Relaxed structures: F-43m SiC(100) on Pa-3 PtAs2(100)

4 cells of SiC(100) on 1 of PtAs2(100), with [01-1] along [010]; the film is strained by −2.5% and −2.5% in the plane and +1.8% along its normal. The learned potential PET-MAD placed the film on the substrate, for up to three pairs of terminations. DFT then relaxed up to 6 Å on each side of the interface, with the rest of the substrate held and the rest of the film rigid, and the same atoms of each slab alone.

The interface (32 As, 36 C, 16 Pt and 36 Si atoms), relaxed in r2SCAN+rVV10:
120
Lattice="5.9958 0 0 0 5.9958 0 0 0 57.6" pbc="T T F"
As 5.226 0.824 6.864
As 3.763 3.82 6.863
Pt 3.057 0.02 7.644
Pt 5.935 3.022 7.643
As 2.292 2.333 8.101
As 0.704 5.333 8.1
As 5.29 2.29 9.855
As 3.699 5.289 9.859
Pt 2.99 2.991 10.505
Pt 0.005 5.99 10.506
As 2.287 0.707 11.196
As 0.707 3.704 11.194
As 5.299 0.697 12.805
As 3.695 3.695 12.805
Pt 2.998 0 13.503
Pt 0 2.998 13.503
As 2.301 2.301 14.2
As 0.697 5.299 14.2
As 5.299 2.301 15.803
As 3.695 5.299 15.803
Pt 0 0 16.5
Pt 2.998 2.998 16.5
As 2.301 0.697 17.198
As 0.697 3.695 17.198
As 5.299 0.697 18.801
As 3.695 3.695 18.801
Pt 2.998 0 19.498
Pt 0 2.998 19.498
As 2.301 2.301 20.195
As 0.697 5.299 20.195
As 5.299 2.301 21.799
As 3.695 5.299 21.799
Pt 0 0 22.496
Pt 2.998 2.998 22.496
As 2.301 0.697 23.193
As 0.697 3.695 23.193
As 5.303 0.646 24.809
As 3.69 3.644 24.81
Pt 0.026 2.96 25.484
Pt 2.971 5.958 25.484
As 2.339 2.248 26.269
As 0.658 5.247 26.269
As 5.334 2.372 27.752
As 3.661 5.368 27.751
Pt 5.848 0.173 28.557
Pt 3.144 3.17 28.557
As 2.947 1.273 30.25
As 0.049 4.271 30.251
Si 5.992 1.676 30.395
Si 2.999 4.673 30.395
C 1.469 1.519 31.52
C 4.489 1.528 31.485
C 1.526 4.517 31.52
C 4.502 4.526 31.486
Si 1.478 0.02 32.612
Si 4.521 0.027 32.589
Si 1.518 3.018 32.612
Si 4.47 3.025 32.589
C 3.004 0.019 33.691
C 5.992 0.021 33.721
C 3 3.019 33.721
C 5.988 3.017 33.691
Si 3.001 1.514 34.813
Si 5.993 1.524 34.813
Si 2.998 4.521 34.813
Si 5.99 4.512 34.813
C 1.499 1.518 35.917
C 4.497 1.518 35.921
C 1.497 4.516 35.917
C 4.495 4.516 35.921
Si 1.498 0.019 37.025
Si 4.496 0.019 37.025
Si 1.498 3.017 37.025
Si 4.496 3.017 37.025
C 2.997 0.019 38.133
C 5.995 0.019 38.133
C 2.997 3.017 38.133
C 5.995 3.017 38.133
Si 2.997 1.518 39.24
Si 5.995 1.518 39.24
Si 2.997 4.516 39.24
Si 5.995 4.516 39.24
C 1.498 1.518 40.348
C 4.496 1.518 40.348
C 1.498 4.516 40.348
C 4.496 4.516 40.348
Si 1.498 0.019 41.456
Si 4.496 0.019 41.456
Si 1.498 3.017 41.456
Si 4.496 3.017 41.456
C 2.997 0.019 42.563
C 5.995 0.019 42.563
C 2.997 3.017 42.563
C 5.995 3.017 42.563
Si 2.997 1.518 43.671
Si 5.995 1.518 43.671
Si 2.997 4.516 43.671
Si 5.995 4.516 43.671
C 1.497 1.504 44.775
C 4.495 1.535 44.775
C 1.498 4.532 44.775
C 4.495 4.502 44.775
Si 4.496 0.02 45.844
Si 1.498 3.018 45.844
Si 1.497 0.021 45.916
Si 4.495 3.019 45.916
C 3.071 0.021 46.994
C 5.92 0.021 46.993
C 0.073 3.019 46.994
C 2.922 3.019 46.993
Si 2.997 1.522 48.117
Si 5.994 1.52 48.117
Si 2.996 4.518 48.117
Si 5.995 4.519 48.117
C 1.498 0.869 49.08
C 4.496 2.171 49.084
C 4.496 3.867 49.08
C 1.498 5.169 49.084
Si 1.489 0.029 50.737
Si 4.487 3.027 50.737

The strained slab of F-43m SiC(100) alone (36 C and 36 Si atoms), relaxed in r2SCAN+rVV10:
72
Lattice="5.9958 0 0 0 5.9958 0 0 0 34.56" pbc="T T F"
Si 5.992 1.49 6.878
Si 2.995 4.488 6.878
C 0.819 1.486 8.548
C 5.172 1.486 8.548
C 2.174 4.484 8.548
C 3.817 4.484 8.548
Si 1.496 2.985 9.508
Si 4.494 2.985 9.508
Si 1.496 5.983 9.508
Si 4.494 5.983 9.508
C 2.995 0.067 10.634
C 2.995 2.906 10.634
C 5.993 3.065 10.634
C 5.993 5.904 10.634
Si 5.993 1.486 11.705
Si 2.995 4.484 11.705
Si 2.995 1.486 11.786
Si 5.993 4.484 11.786
C 1.479 1.486 12.851
C 4.51 1.486 12.851
C 1.512 4.484 12.851
C 4.477 4.484 12.851
Si 1.496 2.985 13.958
Si 4.494 2.985 13.958
Si 1.496 5.983 13.958
Si 4.494 5.983 13.958
C 2.995 2.985 15.065
C 5.993 2.985 15.065
C 2.995 5.983 15.065
C 5.993 5.983 15.065
Si 2.995 1.486 16.173
Si 5.993 1.486 16.173
Si 2.995 4.484 16.173
Si 5.993 4.484 16.173
C 1.496 1.486 17.281
C 4.494 1.486 17.281
C 1.496 4.484 17.281
C 4.494 4.484 17.281
Si 1.496 2.985 18.388
Si 4.494 2.985 18.388
Si 1.496 5.983 18.388
Si 4.494 5.983 18.388
C 2.995 2.985 19.496
C 5.993 2.985 19.496
C 2.995 5.983 19.496
C 5.993 5.983 19.496
Si 2.995 1.486 20.604
Si 5.993 1.486 20.604
Si 2.995 4.484 20.604
Si 5.993 4.484 20.604
C 1.496 1.472 21.707
C 4.494 1.503 21.708
C 1.496 4.501 21.708
C 4.494 4.47 21.707
Si 1.496 2.986 22.776
Si 4.493 2.987 22.849
Si 1.496 5.985 22.849
Si 4.494 5.984 22.776
C 0.072 2.987 23.926
C 2.92 2.987 23.925
C 3.07 5.985 23.926
C 5.918 5.985 23.925
Si 2.995 1.49 25.05
Si 5.992 1.488 25.049
Si 2.994 4.486 25.049
Si 5.993 4.487 25.05
C 1.496 0.838 26.013
C 4.495 2.139 26.017
C 4.494 3.835 26.013
C 1.497 5.137 26.017
Si 4.486 2.995 27.669
Si 1.488 5.993 27.669

The interface (32 As, 36 C, 16 Pt and 36 Si atoms), relaxed in r2SCAN+rVV10:
120
Lattice="5.9958 0 0 0 5.9958 0 0 0 57.6" pbc="T T F"
As 5.226 0.824 7.169
As 3.763 3.82 7.167
Pt 3.057 0.02 7.948
Pt 5.935 3.022 7.947
As 2.292 2.333 8.405
As 0.704 5.333 8.404
As 5.29 2.29 10.159
As 3.699 5.289 10.163
Pt 2.99 2.991 10.809
Pt 0.005 5.99 10.81
As 2.287 0.707 11.5
As 0.707 3.704 11.498
As 5.299 0.697 13.109
As 3.695 3.695 13.109
Pt 2.998 0 13.807
Pt 0 2.998 13.807
As 2.301 2.301 14.504
As 0.697 5.299 14.504
As 5.299 2.301 16.107
As 3.695 5.299 16.107
Pt 0 0 16.805
Pt 2.998 2.998 16.805
As 2.301 0.697 17.502
As 0.697 3.695 17.502
As 5.299 0.697 19.105
As 3.695 3.695 19.105
Pt 2.998 0 19.802
Pt 0 2.998 19.802
As 2.301 2.301 20.5
As 0.697 5.299 20.5
As 5.299 2.301 22.103
As 3.695 5.299 22.103
Pt 0 0 22.8
Pt 2.998 2.998 22.8
As 2.301 0.697 23.498
As 0.697 3.695 23.498
As 5.278 0.673 25.107
As 3.665 3.668 25.108
Pt 5.99 2.992 25.797
Pt 2.951 5.969 25.808
As 2.277 2.263 26.501
As 0.661 5.274 26.522
As 5.205 2.268 28.018
As 3.587 5.253 28.102
Pt 5.861 0.022 28.775
Pt 2.965 2.992 28.791
As 2.168 0.685 29.633
As 0.114 3.725 29.863
C 4.913 0.644 30.524
C 1.96 3.655 30.522
Si 5.129 2.081 31.551
Si 2.101 2.22 31.631
Si 2.15 5.138 31.576
Si 5.102 5.276 31.642
C 0.606 2.152 32.721
C 3.625 2.171 32.679
C 3.609 5.141 32.719
C 0.641 5.174 32.695
Si 0.618 0.665 33.823
Si 3.619 0.667 33.809
Si 0.625 3.664 33.808
Si 3.61 3.652 33.822
C 2.121 0.664 34.917
C 5.112 0.661 34.917
C 2.115 3.657 34.922
C 5.117 3.662 34.911
Si 2.116 2.161 36.03
Si 5.116 2.161 36.025
Si 2.118 5.158 36.027
Si 5.113 5.159 36.027
C 0.618 2.161 37.13
C 3.616 2.161 37.13
C 0.618 5.159 37.13
C 3.616 5.159 37.13
Si 0.618 0.662 38.237
Si 3.616 0.662 38.237
Si 0.618 3.66 38.237
Si 3.616 3.66 38.237
C 2.117 0.662 39.345
C 5.115 0.662 39.345
C 2.117 3.66 39.345
C 5.115 3.66 39.345
Si 2.117 2.161 40.453
Si 5.115 2.161 40.453
Si 2.117 5.159 40.453
Si 5.115 5.159 40.453
C 0.618 2.161 41.56
C 3.616 2.161 41.56
C 0.618 5.159 41.56
C 3.616 5.159 41.56
Si 0.618 0.662 42.668
Si 3.616 0.662 42.668
Si 0.618 3.66 42.668
Si 3.616 3.66 42.668
C 2.117 0.662 43.775
C 5.115 0.662 43.775
C 2.117 3.66 43.775
C 5.115 3.66 43.775
Si 2.116 2.162 44.876
Si 5.113 2.162 44.876
Si 2.115 5.159 44.876
Si 5.114 5.159 44.876
C 0.617 2.163 45.986
C 3.614 2.162 45.986
C 0.616 5.16 45.986
C 3.615 5.16 45.986
Si 0.617 0.67 47.086
Si 3.615 0.657 47.085
Si 0.617 3.655 47.085
Si 3.615 3.668 47.086
C 2.119 0.663 48.204
C 5.111 0.664 48.204
C 2.113 3.661 48.204
C 5.117 3.661 48.204
Si 2.339 2.163 49.287
Si 4.888 2.164 49.288
Si 1.89 5.162 49.288
Si 5.337 5.161 49.287
C 3.614 2.197 50.45
C 0.616 5.194 50.45

The strained slab of F-43m SiC(100) alone (36 C and 36 Si atoms), relaxed in r2SCAN+rVV10:
72
Lattice="5.9958 0 0 0 5.9958 0 0 0 33.6" pbc="T T F"
C 5.54 0.642 6.874
C 1.525 3.639 6.917
Si 1.975 2.294 7.946
Si 1.974 4.987 7.945
Si 5.181 1.96 7.952
Si 5.18 5.32 7.953
C 3.579 2.147 8.948
C 3.578 5.134 8.947
C 0.579 2.14 9.152
C 0.578 5.141 9.152
Si 3.577 0.642 10.099
Si 3.58 3.641 10.103
Si 0.58 0.642 10.213
Si 0.579 3.64 10.21
C 2.105 0.643 11.263
C 5.052 0.643 11.265
C 2.103 3.64 11.264
C 5.052 3.64 11.265
Si 2.092 2.143 12.37
Si 5.065 2.14 12.37
Si 2.092 5.137 12.37
Si 5.065 5.141 12.37
C 0.581 2.142 13.476
C 3.579 2.142 13.476
C 0.581 5.14 13.476
C 3.579 5.14 13.476
Si 0.581 0.643 14.584
Si 3.579 0.643 14.584
Si 0.581 3.641 14.584
Si 3.579 3.641 14.584
C 2.079 0.643 15.691
C 5.077 0.643 15.691
C 2.079 3.641 15.691
C 5.077 3.641 15.691
Si 2.079 2.142 16.799
Si 5.077 2.142 16.799
Si 2.079 5.14 16.799
Si 5.077 5.14 16.799
C 0.581 2.142 17.907
C 3.579 2.142 17.907
C 0.581 5.14 17.907
C 3.579 5.14 17.907
Si 0.581 0.643 19.014
Si 3.579 0.643 19.014
Si 0.581 3.641 19.014
Si 3.579 3.641 19.014
C 2.079 0.643 20.122
C 5.077 0.643 20.122
C 2.079 3.641 20.122
C 5.077 3.641 20.122
Si 2.079 2.142 21.222
Si 5.076 2.142 21.223
Si 2.078 5.14 21.223
Si 5.077 5.14 21.222
C 0.58 2.143 22.332
C 3.577 2.143 22.333
C 0.579 5.141 22.333
C 3.577 5.141 22.332
Si 3.578 0.638 23.431
Si 0.58 0.651 23.433
Si 0.58 3.636 23.431
Si 3.578 3.649 23.433
C 2.081 0.644 24.55
C 5.074 0.644 24.55
C 2.076 3.642 24.55
C 5.079 3.642 24.55
Si 2.302 2.143 25.634
Si 4.851 2.144 25.635
Si 1.853 5.142 25.635
Si 5.3 5.141 25.634
C 3.576 2.177 26.797
C 0.578 5.175 26.797
